Relaxed point defects in YSiTe3 (P-31m)

Each is one defect in a periodic cell, named by the atoms that it adds and removes. Nearby atoms may have rearranged, and its site needn't be the most stable one. Unless it was free, the lattice is the bulk crystal's, which may come from another functional.

One interstitial Si atom (Si11Te30Y10, charge -1, atomic moments summing to 0.6 μB), loosely relaxed in r2SCAN+rVV10:
51
Lattice="7.2537 0 -7.2891 0 12.5637 0 10.8805 6.2819 7.2891" pbc="T T T"
Y 7.306 4.242 -7.238
Te 9.705 8.361 -5.373
Te 9.765 4.229 -5.344
Te 6.015 6.279 -5.314
Te 5.943 9.976 -5.211
Te 9.827 12.627 -5.248
Te 6.084 2.451 -5.064
Si 7.446 12.83 -4.367
Te 8.604 10.386 -2.051
Te 8.583 6.317 -2.005
Te 4.717 12.577 -1.991
Te 12.205 12.555 -2.012
Te 8.622 14.849 -1.977
Te 4.808 4.224 -1.949
Te 12.193 4.213 -1.942
Te 12.255 8.323 -1.903
Te 4.76 8.388 -1.941
Si 7.31 12.614 -1.826
Si 3.602 6.291 -1.179
Si 10.973 6.278 -1.175
Si 14.557 12.546 -1.132
Y 7.301 4.248 -0.075
Y 7.287 8.404 -0.119
Y 10.982 10.447 -0.086
Y 10.977 14.66 -0.067
Y 3.628 2.108 -0.008
Y 3.595 10.507 0.019
Y 14.691 8.169 0.116
Y 14.606 16.834 0.086
Si 7.318 12.592 0.594
Si 3.673 6.307 1.121
Si 10.858 6.275 1.131
Si 16.872 18.683 1.1
Si 14.484 12.547 1.173
Te 6.16 10.589 1.676
Te 9.614 12.55 1.683
Te 6.175 14.595 1.682
Te 9.696 4.173 1.885
Te 6.077 6.333 1.859
Te 9.686 8.382 1.861
Te 13.33 10.43 1.91
Te 13.254 14.603 1.941
Te 13.21 6.257 2.011
Te 8.391 6.243 5.132
Te 12.093 12.518 5.311
Te 8.5 10.435 5.445
Te 8.467 14.635 5.355
Te 12.01 16.799 5.449
Te 11.94 8.277 5.545
Si 10.656 6.209 6.275
Y 10.896 14.593 7.253

One interstitial Te atom (Si10Te31Y10, charge +2), relaxed in r2SCAN+rVV10:
51
Lattice="7.2537 0 -7.2891 0 12.5637 0 10.8805 6.2819 7.2891" pbc="T T T"
Si 6.981 12.576 -6.314
Te 9.751 4.162 -5.514
Te 6.035 2.115 -5.378
Te 9.688 8.356 -5.434
Te 6.038 10.457 -5.394
Te 6.128 6.286 -5.349
Te 10.302 13.506 -3.382
Te 4.949 4.27 -2.069
Te 4.939 8.326 -2.069
Te 4.854 12.472 -2.1
Te 8.518 10.414 -1.958
Te 12.02 4.154 -1.901
Te 8.47 6.233 -1.921
Te 12.009 8.348 -1.895
Te 8.25 14.622 -1.816
Te 12.296 12.382 -1.657
Si 3.68 6.296 -1.243
Si 7.172 12.366 -1.165
Si 10.85 6.249 -1.113
Si 14.787 12.578 -1.095
Y 3.66 2.159 -0.343
Y 3.657 10.325 -0.219
Y 7.249 8.365 0.012
Y 14.475 8.381 -0.031
Y 14.484 16.75 -0.027
Y 7.198 4.33 0.121
Y 10.891 14.649 0.132
Y 10.833 10.363 0.152
Si 3.647 6.292 1.066
Si 7.183 12.468 1.131
Si 10.873 6.246 1.189
Si 14.602 12.555 1.206
Te 2.262 12.55 1.304
Te 5.975 14.585 1.772
Te 13.281 6.273 1.924
Te 5.923 10.444 1.934
Te 13.355 10.488 1.942
Te 9.564 12.524 1.949
Te 13.353 14.621 1.941
Te 9.665 4.162 1.985
Te 5.992 6.335 2.009
Te 9.622 8.287 2.005
Te 11.984 8.377 5.22
Te 8.342 6.282 5.253
Te 8.497 10.458 5.291
Te 12.153 12.576 5.29
Te 8.48 14.686 5.278
Te 12.017 16.783 5.274
Si 10.754 6.299 5.964
Y 10.91 10.483 7.222
Y 10.893 14.654 7.223

One interstitial Te atom (Si10Te31Y10, charge +4), relaxed in r2SCAN+rVV10:
51
Lattice="7.2537 0 -7.2891 0 12.5637 0 10.8805 6.2819 7.2891" pbc="T T T"
Si 7.117 12.604 -6.18
Te 9.676 4.174 -5.537
Te 9.62 12.549 -5.516
Te 6.028 6.264 -5.409
Te 9.678 8.307 -5.38
Te 6.032 2.12 -5.335
Te 6.125 10.444 -5.342
Te 10.876 14.632 -3.659
Te 4.873 4.193 -2.055
Te 8.399 6.245 -2.063
Te 4.866 12.436 -2.09
Te 4.857 8.302 -2.015
Te 12.038 8.318 -1.971
Te 8.502 10.389 -2.03
Te 12.119 12.517 -1.865
Te 12.04 4.179 -1.836
Te 8.398 14.563 -1.802
Si 3.646 6.231 -1.216
Si 10.732 6.324 -1.184
Si 7.202 12.347 -1.198
Si 14.617 12.597 -1.172
Y 3.584 2.04 -0.344
Y 3.633 10.346 -0.125
Y 7.216 4.322 -0.024
Y 7.237 8.343 -0.035
Y 14.448 8.323 0.018
Y 10.818 10.352 0.04
Y 14.606 16.693 0.054
Y 10.863 14.598 0.256
Si 10.828 6.213 1.135
Si 3.727 6.321 1.101
Si 7.246 12.34 1.131
Si 14.499 12.551 1.143
Te 6.046 14.564 1.725
Te 13.22 6.2 1.895
Te 9.636 8.289 1.934
Te 13.268 10.486 1.895
Te 9.589 4.183 1.977
Te 6.061 6.263 2.005
Te 5.954 10.374 1.95
Te 9.588 12.433 2.007
Te 13.348 14.626 1.993
Te 11.972 8.359 5.211
Te 8.335 10.433 5.287
Te 12.127 12.518 5.32
Te 8.465 14.669 5.266
Te 12.06 16.765 5.321
Te 8.429 6.251 5.365
Si 10.848 6.274 6.081
Y 10.752 10.443 7.152
Y 10.9 14.616 7.233

One interstitial Te atom (Si10Te31Y10, charge -2), loosely relaxed in r2SCAN+rVV10:
51
Lattice="7.2537 0 -7.2891 0 12.5637 0 10.8805 6.2819 7.2891" pbc="T T T"
Y 7.286 4.152 -7.212
Y 7.281 8.413 -7.212
Si 6.845 12.559 -6.211
Te 9.17 12.531 -5.42
Te 5.885 2.138 -5.314
Te 9.714 4.206 -5.325
Te 6.057 6.279 -5.257
Te 9.715 8.349 -5.331
Te 5.866 10.421 -5.318
Te 8.677 6.29 -2.212
Te 12.102 4.132 -1.99
Te 4.672 8.405 -1.952
Te 12.094 8.455 -1.964
Te 8.493 14.562 -1.959
Te 4.674 4.15 -1.939
Te 8.501 10.588 -1.942
Te 4.858 12.563 -1.872
Te 12.144 12.533 -1.531
Si 3.568 6.277 -1.175
Si 11.001 6.286 -1.246
Si 7.226 12.569 -0.997
Si 14.592 12.556 -1.004
Y 7.298 4.328 -0.367
Y 7.284 8.254 -0.371
Y 14.469 8.395 -0.038
Y 14.463 16.741 -0.044
Y 10.781 10.435 0.143
Y 10.802 14.684 0.09
Y 3.791 1.982 0.311
Y 3.795 10.571 0.302
Si 3.655 6.279 1.124
Si 10.992 6.276 1.061
Si 7.159 12.614 1.339
Si 14.524 12.56 1.289
Te 6.076 6.283 1.735
Te 9.646 4.309 1.802
Te 9.62 8.222 1.814
Te 6.586 9.946 1.76
Te 6.568 15.199 1.771
Te 13.361 6.284 1.911
Te 13.28 10.465 1.98
Te 9.615 12.585 2.024
Te 13.274 14.655 1.961
Te 4.838 12.565 2.361
Te 8.368 6.285 5.228
Te 8.499 10.512 5.403
Te 12.024 12.566 5.419
Te 8.486 14.614 5.409
Te 12.106 8.32 5.502
Te 12.108 16.799 5.486
Si 10.746 6.275 6.093

One interstitial Te atom (Si10Te31Y10, charge +3, atomic moments summing to 0.6 μB), relaxed in r2SCAN+rVV10:
51
Lattice="7.2537 0 -7.2891 0 12.5637 0 10.8805 6.2819 7.2891" pbc="T T T"
Si 7.208 12.598 -6.172
Te 9.667 4.218 -5.571
Te 9.675 12.593 -5.461
Te 6.041 2.097 -5.361
Te 6.008 6.25 -5.43
Te 9.665 8.306 -5.374
Te 6.159 10.45 -5.348
Te 10.918 14.925 -3.647
Te 4.865 4.203 -2.058
Te 8.395 6.231 -2.058
Te 4.834 12.402 -2.076
Te 4.835 8.326 -2.003
Te 12.049 8.323 -1.983
Te 8.486 10.347 -2.046
Te 12.077 12.581 -1.928
Te 12.048 4.244 -1.753
Te 8.303 14.509 -1.746
Si 3.654 6.242 -1.222
Si 10.707 6.373 -1.153
Si 7.182 12.303 -1.191
Si 14.541 12.596 -1.186
Y 3.644 2.022 -0.301
Y 3.615 10.375 -0.077
Y 7.221 4.244 -0.039
Y 7.23 8.329 -0.024
Y 14.454 8.315 0.007
Y 10.828 10.382 -0.01
Y 14.632 16.681 0.081
Y 10.797 14.582 0.215
Si 3.74 6.344 1.09
Si 7.261 12.292 1.109
Si 14.475 12.541 1.127
Si 10.816 6.241 1.157
Te 6.147 14.505 1.657
Te 13.222 6.203 1.888
Te 9.645 8.332 1.939
Te 13.269 10.466 1.883
Te 9.592 4.198 1.971
Te 6.06 6.221 2.001
Te 5.958 10.341 1.971
Te 9.607 12.395 1.995
Te 13.311 14.611 1.974
Te 12.013 8.333 5.234
Te 8.309 10.44 5.284
Te 12.127 12.504 5.327
Te 8.444 14.658 5.279
Te 12.063 16.74 5.314
Te 8.45 6.236 5.373
Si 10.87 6.252 6.093
Y 10.732 10.42 7.133
Y 10.896 14.603 7.227

One interstitial Te atom (Si10Te31Y10, charge +1, atomic moments summing to 0.6 μB), loosely relaxed in r2SCAN+rVV10:
51
Lattice="7.2537 0 -7.2891 0 12.5637 0 10.8805 6.2819 7.2891" pbc="T T T"
Si 7.038 12.542 -6.308
Te 5.974 2.059 -5.412
Te 9.761 4.146 -5.426
Te 9.675 8.354 -5.402
Te 6.016 10.45 -5.39
Te 6.136 6.285 -5.292
Te 10.513 13.615 -2.991
Te 4.784 12.471 -2.079
Te 8.039 2.178 -1.973
Te 4.876 4.248 -2.002
Te 12.095 4.287 -1.953
Te 4.843 8.333 -2.041
Te 8.483 10.474 -1.95
Te 8.458 6.25 -1.94
Te 11.971 8.402 -1.921
Te 12.468 12.141 -1.74
Si 3.627 6.285 -1.204
Si 7.134 12.464 -1.212
Si 10.845 6.299 -1.14
Si 14.885 12.539 -1.092
Y 3.637 2.097 -0.227
Y 3.605 10.376 -0.153
Y 14.47 8.377 -0.095
Y 10.876 14.621 -0.135
Y 0.053 4.16 0.014
Y 7.217 8.375 -0.04
Y 14.473 16.75 -0.025
Y 7.219 4.29 0.098
Y 10.809 10.389 0.158
Si 3.628 6.282 1.103
Si 7.191 12.535 1.089
Si 10.861 6.248 1.157
Si 14.631 12.534 1.196
Te 2.251 12.52 1.485
Te 5.985 14.612 1.834
Te 13.289 14.574 1.837
Te 9.718 4.117 1.889
Te 13.269 6.299 1.892
Te 5.979 10.47 1.883
Te 13.375 10.464 1.926
Te 9.586 12.612 1.876
Te 5.995 6.347 1.968
Te 9.6 8.282 1.979
Te 8.364 6.248 5.23
Te 12.016 8.353 5.267
Te 8.625 10.434 5.286
Te 12.107 12.538 5.327
Te 8.485 14.684 5.278
Te 12.017 16.749 5.263
Si 10.77 6.267 5.975
Y 10.884 14.65 7.248

Y in place of one Si atom (Si9Te30Y11, charge +1), loosely relaxed in r2SCAN+rVV10:
50
Lattice="7.2537 0 -7.2891 0 12.5637 0 10.8805 6.2819 7.2891" pbc="T T T"
Y 7.202 8.389 -7.192
Te 6.32 1.676 -6.145
Te 9.613 4.209 -5.387
Te 6.042 6.119 -5.368
Te 9.667 8.354 -5.305
Te 5.8 10.212 -5.33
Te 10.016 12.604 -5.325
Y 7.383 12.308 -4.08
Te 12.034 4.208 -1.995
Te 8.447 6.286 -1.956
Te 11.98 8.401 -1.991
Te 8.392 14.601 -1.971
Te 4.806 4.241 -1.93
Te 4.814 8.411 -1.907
Te 12.122 12.542 -1.947
Te 4.901 12.573 -1.92
Te 8.455 10.49 -1.809
Si 3.609 6.333 -1.151
Si 10.851 6.286 -1.188
Si 14.525 12.557 -1.172
Si 7.237 12.581 -0.933
Y 14.421 8.346 -0.162
Y 14.481 16.737 -0.059
Y 3.616 2.139 0.029
Y 7.233 4.222 -0.006
Y 10.922 14.656 -0.039
Y 7.219 8.304 0.053
Y 3.622 10.46 0.108
Y 10.959 10.483 0.069
Si 10.894 6.288 1.115
Si 14.533 12.526 1.131
Si 3.587 6.284 1.156
Si 7.283 12.572 1.355
Te 9.702 4.195 1.878
Te 13.294 6.278 1.882
Te 9.685 8.355 1.915
Te 13.397 10.407 1.916
Te 13.268 14.586 1.885
Te 5.985 6.244 1.961
Te 6.128 10.433 1.989
Te 9.715 12.6 1.964
Te 6.115 14.711 1.965
Te 8.408 6.285 5.212
Te 12.156 8.433 5.232
Te 8.446 10.485 5.281
Te 12.126 12.746 5.286
Te 8.48 14.633 5.34
Te 11.917 17.064 5.743
Si 10.671 6.665 6.264
Y 10.939 10.587 7.085

Y in place of one Si atom (Si9Te30Y11, charge +3), loosely relaxed in r2SCAN+rVV10:
50
Lattice="7.2537 0 -7.2891 0 12.5637 0 10.8805 6.2819 7.2891" pbc="T T T"
Y 7.179 4.227 -7.183
Y 7.174 8.316 -7.208
Y 7.296 12.533 -6.833
Te 9.705 4.189 -5.38
Te 6.04 2.181 -5.28
Te 9.688 8.4 -5.35
Te 5.972 10.317 -5.309
Te 9.915 12.555 -5.328
Te 5.998 6.267 -5.216
Te 8.509 6.309 -1.973
Te 4.814 8.387 -1.956
Te 8.455 10.502 -1.954
Te 4.876 12.599 -1.989
Te 4.818 4.209 -1.947
Te 12.094 4.178 -1.921
Te 12.118 8.373 -1.883
Te 12.101 12.566 -1.921
Te 8.444 14.692 -1.917
Si 3.626 6.295 -1.151
Si 10.917 6.271 -1.164
Si 7.268 12.58 -1.143
Si 14.483 12.555 -1.069
Y 3.718 2.066 0.034
Y 7.259 4.245 0.017
Y 7.256 8.372 -0.012
Y 3.744 10.501 0.035
Y 10.874 10.494 0.025
Y 10.864 14.625 0.027
Y 14.494 16.637 0.085
Y 14.489 8.452 0.184
Si 10.871 6.265 1.144
Si 3.636 6.311 1.154
Si 7.246 12.579 1.172
Si 14.47 12.578 1.259
Te 9.679 4.198 2.004
Te 13.27 6.221 2.003
Te 6.035 6.312 1.972
Te 9.686 8.34 1.964
Te 6.134 10.464 2.003
Te 9.655 12.56 1.977
Te 6.1 14.681 1.989
Te 13.231 10.516 2.065
Te 13.25 14.63 2.067
Si 10.862 6.259 4.452
Te 8.402 10.467 5.424
Te 12.067 12.567 5.411
Te 8.419 14.616 5.363
Te 12.021 8.306 5.539
Te 12.065 16.778 5.489
Te 8.55 6.285 5.619

Y in place of one Si atom (Si9Te30Y11, charge -1), loosely relaxed in r2SCAN+rVV10:
50
Lattice="7.2537 0 -7.2891 0 12.5637 0 10.8805 6.2819 7.2891" pbc="T T T"
Te 5.861 2.367 -5.398
Te 9.706 4.206 -5.387
Te 5.983 6.278 -5.394
Te 9.702 8.336 -5.386
Te 5.855 10.182 -5.418
Y 7.287 12.547 -4.527
Te 8.43 10.528 -2.063
Te 8.441 14.602 -2.066
Te 4.807 4.223 -2.032
Te 12.08 4.19 -2.041
Te 8.512 6.296 -2.045
Te 4.814 8.342 -2.014
Te 12.101 8.356 -2.04
Te 4.882 12.557 -2.041
Te 12.14 12.571 -2.04
Si 3.598 6.282 -1.207
Si 10.909 6.277 -1.249
Si 14.53 12.571 -1.205
Si 7.232 12.568 -1.141
Y 3.63 2.132 -0.059
Y 7.241 4.221 -0.141
Y 7.243 8.352 -0.114
Y 10.923 10.463 -0.128
Y 10.916 14.652 -0.099
Y 14.491 8.37 -0.015
Y 3.626 10.424 -0.044
Y 14.484 16.767 -0.038
Si 3.636 6.273 1.1
Si 10.889 6.282 1.058
Si 14.479 12.569 1.103
Si 7.282 12.566 1.156
Te 9.662 4.202 1.801
Te 6.058 6.276 1.838
Te 9.672 8.363 1.808
Te 9.69 12.549 1.83
Te 2.82 12.562 1.849
Te 6.161 14.703 1.845
Te 13.231 6.279 1.936
Te 6.156 10.433 1.86
Te 13.203 10.523 1.872
Te 13.216 14.617 1.876
Te 8.45 10.485 5.307
Te 12.094 12.558 5.298
Te 8.451 14.654 5.292
Te 8.618 6.297 5.594
Te 12.007 8.248 5.604
Te 12.02 16.888 5.597
Si 10.876 6.28 7.028
Y 10.871 14.638 7.25
Y 10.871 10.485 7.266

Y in place of one Si atom (Si9Te30Y11, charge +2, atomic moments summing to 0.6 μB), loosely relaxed in r2SCAN+rVV10:
50
Lattice="7.2537 0 -7.2891 0 12.5637 0 10.8805 6.2819 7.2891" pbc="T T T"
Y 7.174 4.218 -7.182
Y 7.175 8.324 -7.204
Y 7.283 12.54 -6.84
Te 9.694 4.192 -5.38
Te 9.676 8.389 -5.356
Te 6.03 2.185 -5.288
Te 5.971 10.33 -5.324
Te 9.873 12.554 -5.334
Te 5.994 6.273 -5.226
Te 8.514 6.295 -1.95
Te 4.877 12.589 -1.967
Te 4.823 4.207 -1.926
Te 12.097 4.183 -1.91
Te 4.822 8.377 -1.939
Te 12.122 8.37 -1.876
Te 8.456 10.502 -1.941
Te 12.094 12.564 -1.908
Te 8.454 14.682 -1.922
Si 10.918 6.275 -1.159
Si 3.622 6.292 -1.144
Si 7.27 12.582 -1.138
Si 14.479 12.56 -1.078
Y 7.251 4.23 0.014
Y 7.251 8.376 -0.016
Y 3.729 10.507 0.049
Y 10.868 10.482 0.03
Y 10.863 14.633 0.03
Y 3.715 2.054 0.054
Y 14.502 16.639 0.081
Y 14.503 8.458 0.17
Si 10.885 6.27 1.15
Si 3.633 6.305 1.159
Si 7.266 12.575 1.175
Si 14.475 12.582 1.248
Te 9.677 4.212 2.001
Te 13.284 6.229 1.985
Te 6.029 6.311 1.963
Te 9.679 8.333 1.969
Te 6.138 10.462 1.984
Te 13.233 10.521 2.043
Te 9.665 12.565 1.979
Te 6.121 14.677 1.98
Te 13.248 14.628 2.053
Si 10.865 6.263 4.449
Te 8.411 10.483 5.419
Te 12.071 12.564 5.422
Te 8.425 14.612 5.364
Te 12.032 8.307 5.545
Te 12.061 16.779 5.497
Te 8.538 6.284 5.584

Y in place of one Te atom (Si10Te29Y11, charge +1), loosely relaxed in r2SCAN+rVV10:
50
Lattice="7.2537 0 -7.2891 0 12.5637 0 10.8805 6.2819 7.2891" pbc="T T T"
Si 7.747 12.454 -5.831
Te 5.991 6.28 -5.451
Te 9.696 8.568 -5.548
Te 6.236 2.019 -5.437
Te 9.636 4.223 -5.364
Te 6.12 10.449 -5.399
Y 10.116 11.347 -4.242
Te 4.918 8.301 -2.077
Te 4.8 12.74 -2.111
Te 8.484 14.68 -2.05
Te 4.849 4.275 -2.004
Te 8.466 6.365 -1.971
Te 12.071 4.247 -1.924
Te 12.089 8.426 -1.908
Te 8.338 10.532 -1.85
Te 12.028 12.561 -1.929
Si 10.863 6.332 -1.175
Si 14.537 12.533 -1.24
Si 7.15 12.726 -1.213
Si 3.638 6.324 -1.123
Y 3.611 10.455 -0.461
Y 3.612 2.271 -0.156
Y 7.268 4.239 -0.054
Y 10.845 14.714 0.005
Y 14.516 16.785 0.034
Y 7.193 8.318 0.051
Y 14.595 8.358 0.058
Y 10.872 10.447 0.103
Si 10.858 6.322 1.138
Si 14.473 12.56 1.081
Si 7.146 12.684 1.104
Si 3.689 6.296 1.212
Te 5.818 10.588 1.776
Te 9.639 4.232 1.904
Te 13.249 6.306 1.942
Te 13.316 10.493 1.94
Te 9.534 12.6 1.894
Te 13.268 14.616 1.889
Te 5.91 14.723 1.89
Te 6.076 6.268 1.988
Te 9.622 8.378 1.979
Te 11.975 16.752 5.203
Te 8.433 10.45 5.275
Te 8.36 14.664 5.274
Te 12.069 8.318 5.356
Te 12.144 12.573 5.35
Te 8.623 6.276 5.52
Si 11.028 6.232 6.412
Y 10.867 10.457 7.246
Y 10.809 14.691 7.194

Y in place of one Te atom (Si10Te29Y11, charge +3), relaxed in r2SCAN+rVV10:
50
Lattice="7.2537 0 -7.2891 0 12.5637 0 10.8805 6.2819 7.2891" pbc="T T T"
Si 7.686 12.551 -6.015
Te 9.688 4.202 -5.457
Te 6.229 2.034 -5.415
Te 6.065 6.275 -5.397
Te 9.691 8.382 -5.447
Te 6.198 10.52 -5.427
Y 9.998 12.57 -3.807
Te 4.927 4.264 -2.086
Te 4.926 8.328 -2.088
Te 4.747 12.578 -2.102
Te 8.458 10.543 -2.046
Te 8.472 14.604 -2.034
Te 12.053 4.194 -1.906
Te 8.442 6.287 -1.927
Te 12.071 8.354 -1.894
Te 12.165 12.56 -1.753
Si 3.653 6.295 -1.231
Si 7.105 12.575 -1.238
Si 14.707 12.557 -1.161
Si 10.852 6.276 -1.137
Y 3.579 2.273 -0.337
Y 3.562 10.312 -0.344
Y 7.213 4.246 0.032
Y 7.211 8.337 0.02
Y 14.549 8.345 0.046
Y 14.543 16.772 0.027
Y 10.889 10.412 0.103
Y 10.889 14.703 0.112
Si 3.683 6.293 1.084
Si 7.107 12.569 1.091
Si 14.543 12.558 1.148
Si 10.835 6.275 1.167
Te 13.23 6.268 1.948
Te 13.337 10.491 1.936
Te 5.731 10.577 1.86
Te 9.486 12.555 1.895
Te 5.745 14.563 1.867
Te 13.343 14.631 1.929
Te 9.601 4.192 1.961
Te 6.044 6.294 1.972
Te 9.604 8.361 1.954
Te 12.022 8.364 5.236
Te 12.007 16.748 5.22
Te 8.433 10.433 5.27
Te 12.149 12.571 5.28
Te 8.438 14.679 5.265
Te 8.578 6.284 5.453
Si 10.987 6.272 6.251
Y 10.863 10.474 7.207
Y 10.858 14.649 7.213

Y in place of one Te atom (Si10Te29Y11, charge -1), loosely relaxed in r2SCAN+rVV10:
50
Lattice="7.2537 0 -7.2891 0 12.5637 0 10.8805 6.2819 7.2891" pbc="T T T"
Si 7.638 12.58 -5.929
Te 6.162 2.073 -5.376
Te 9.663 4.17 -5.387
Te 5.983 6.274 -5.404
Te 9.671 8.392 -5.378
Te 6.167 10.497 -5.356
Y 9.251 12.55 -3.523
Te 4.882 4.251 -1.98
Te 4.905 8.307 -1.978
Te 4.606 12.554 -2
Te 8.533 2.399 -1.891
Te 12.173 4.224 -1.879
Te 8.513 6.28 -1.89
Te 12.165 8.351 -1.875
Te 8.524 10.161 -1.866
Te 12.002 12.583 -1.919
Si 7.141 12.549 -1.648
Si 14.545 12.574 -1.261
Si 3.625 6.284 -1.148
Si 10.92 6.279 -1.111
Y 3.618 2.205 -0.173
Y 3.643 10.338 -0.172
Y 10.89 10.439 0.029
Y 18.097 10.463 -0.016
Y 10.875 14.71 0.033
Y 18.102 14.678 0.002
Y 7.26 4.253 0.067
Y 7.282 8.298 0.098
Y 14.544 8.358 0.087
Y 14.562 16.769 0.087
Si 7.186 12.562 0.735
Si 14.474 12.568 1.072
Si 3.643 6.28 1.168
Si 10.891 6.276 1.206
Te 5.978 10.564 1.775
Te 9.498 12.564 1.774
Te 5.97 14.553 1.762
Te 13.304 10.507 1.948
Te 13.297 14.623 1.936
Te 9.66 4.207 1.994
Te 6.008 6.27 2.021
Te 13.296 6.272 1.992
Te 9.69 8.361 1.993
Te 12.034 8.379 5.329
Te 8.422 10.447 5.34
Te 8.449 14.695 5.321
Te 12.116 12.576 5.361
Te 12.051 16.751 5.353
Te 8.586 6.29 5.516
Si 10.995 6.281 6.333

Y in place of one Te atom (Si10Te29Y11, charge +2, atomic moments summing to 0.5 μB), loosely relaxed in r2SCAN+rVV10:
50
Lattice="7.2537 0 -7.2891 0 12.5637 0 10.8805 6.2819 7.2891" pbc="T T T"
Si 7.749 12.446 -5.863
Te 9.687 8.487 -5.557
Te 5.987 6.278 -5.454
Te 6.268 2.009 -5.418
Te 9.641 4.284 -5.368
Te 6.139 10.456 -5.39
Y 10.206 11.266 -4.242
Te 4.935 8.316 -2.083
Te 4.786 12.746 -2.091
Te 4.855 4.266 -2.009
Te 8.461 6.368 -1.97
Te 8.476 14.688 -2.026
Te 12.071 4.261 -1.918
Te 12.078 8.43 -1.915
Te 8.339 10.544 -1.86
Te 12.024 12.573 -1.929
Si 3.637 6.33 -1.185
Si 10.856 6.336 -1.159
Si 14.536 12.533 -1.235
Si 7.139 12.726 -1.209
Y 3.595 10.451 -0.452
Y 3.603 2.282 -0.148
Y 7.269 4.235 -0.047
Y 10.845 14.72 0.022
Y 14.51 16.781 0.046
Y 7.206 8.321 0.052
Y 14.597 8.363 0.065
Y 10.87 10.458 0.111
Si 3.713 6.291 1.138
Si 14.464 12.558 1.085
Si 7.144 12.692 1.105
Si 10.853 6.326 1.151
Te 5.845 10.587 1.781
Te 9.633 4.241 1.918
Te 13.315 10.486 1.945
Te 9.522 12.602 1.914
Te 13.272 14.618 1.904
Te 5.896 14.715 1.912
Te 6.063 6.273 2.001
Te 13.243 6.311 1.952
Te 9.619 8.384 1.983
Te 11.97 16.746 5.201
Te 8.425 10.447 5.274
Te 12.139 12.575 5.319
Te 8.347 14.671 5.273
Te 12.074 8.325 5.357
Te 8.622 6.273 5.518
Si 11.021 6.236 6.389
Y 10.858 10.466 7.234
Y 10.787 14.673 7.174

Si in place of one Te atom (Si11Te29Y10, charge +2), loosely relaxed in r2SCAN+rVV10:
50
Lattice="7.2537 0 -7.2891 0 12.5637 0 10.8805 6.2819 7.2891" pbc="T T T"
Y 7.263 4.217 -7.192
Y 7.3 8.36 -7.194
Si 7.073 12.721 -5.803
Te 9.751 4.057 -5.318
Te 6.023 6.32 -5.28
Te 9.776 8.167 -5.282
Te 5.918 2.243 -5.157
Te 5.945 10.427 -5.213
Si 8.528 11.118 -4.88
Te 8.48 10.672 -2.197
Te 12.094 4.213 -2.044
Te 4.949 4.329 -2.04
Te 8.525 6.317 -2.014
Te 12.167 8.378 -2.018
Te 12.226 12.624 -2.018
Te 8.472 14.689 -2.048
Te 4.731 8.442 -1.841
Te 4.736 12.503 -1.84
Si 10.935 6.313 -1.237
Si 14.61 12.591 -1.169
Si 7.186 12.685 -1.249
Si 3.632 6.282 -1.11
Y 3.771 2.327 -0.198
Y 7.262 8.346 -0.079
Y 11.007 10.511 -0.126
Y 10.925 14.66 -0.074
Y 14.464 16.76 -0.128
Y 7.392 4.219 -0.049
Y 14.524 8.406 0
Y 3.6 10.39 0.223
Si 10.918 6.299 1.068
Si 7.318 12.559 1.057
Si 14.531 12.605 1.137
Si 3.746 6.117 1.187
Te 9.721 8.418 1.788
Te 9.707 12.548 1.823
Te 6.072 14.623 1.821
Te 9.766 4.209 1.898
Te 6.156 6.26 1.903
Te 13.299 6.286 1.903
Te 6.154 10.49 1.909
Te 13.29 10.539 1.908
Te 13.331 14.694 1.893
Te 8.584 14.658 5.346
Te 8.587 6.325 5.404
Te 8.538 10.496 5.368
Te 12.119 12.555 5.419
Te 12.054 8.342 5.51
Te 12.097 16.844 5.583
Si 10.879 6.313 6.441

Si in place of one Te atom (Si11Te29Y10, charge +4), loosely relaxed in r2SCAN+rVV10:
50
Lattice="7.2537 0 -7.2891 0 12.5637 0 10.8805 6.2819 7.2891" pbc="T T T"
Te 9.655 8.426 -5.369
Te 6.215 10.486 -5.366
Te 6.126 2.088 -5.297
Te 9.668 4.248 -5.342
Te 6.062 6.218 -5.308
Te 4.952 8.376 -1.959
Te 12.103 4.216 -1.933
Te 4.947 4.27 -1.926
Te 8.552 6.316 -1.902
Te 12.141 8.39 -1.879
Te 8.46 10.538 -1.929
Te 12.104 12.586 -1.901
Te 8.469 14.693 -1.894
Te 4.862 12.622 -1.828
Si 3.693 6.327 -1.16
Si 10.941 6.306 -1.106
Si 7.301 12.609 -1.068
Si 14.482 12.568 -1.103
Y 3.81 2.292 -0.001
Y 3.909 10.369 0.012
Y 10.862 10.518 0.042
Y 14.406 16.659 -0.009
Y 7.365 4.25 0.094
Y 7.381 8.387 0.064
Y 14.418 8.563 0.145
Y 10.883 14.651 0.059
Si 17.022 6.378 0.591
Si 1.133 11.355 0.637
Si 3.662 6.317 1.152
Si 10.941 6.287 1.201
Si 7.292 12.608 1.237
Si 14.531 12.583 1.207
Te 6.032 6.342 1.987
Te 13.381 6.264 1.962
Te 9.763 8.357 2.042
Te 6.123 10.502 2.033
Te 13.261 10.569 2.047
Te 9.687 12.592 2.023
Te 6.063 14.68 2.014
Te 13.377 14.684 2.016
Te 9.754 4.231 2.06
Te 12.28 8.458 5.268
Te 12.178 12.558 5.303
Te 8.457 10.498 5.395
Te 8.455 14.641 5.366
Te 12.125 16.667 5.352
Te 8.616 6.337 5.485
Si 11.16 6.368 5.867
Y 10.912 10.476 7.245
Y 10.848 14.442 7.251
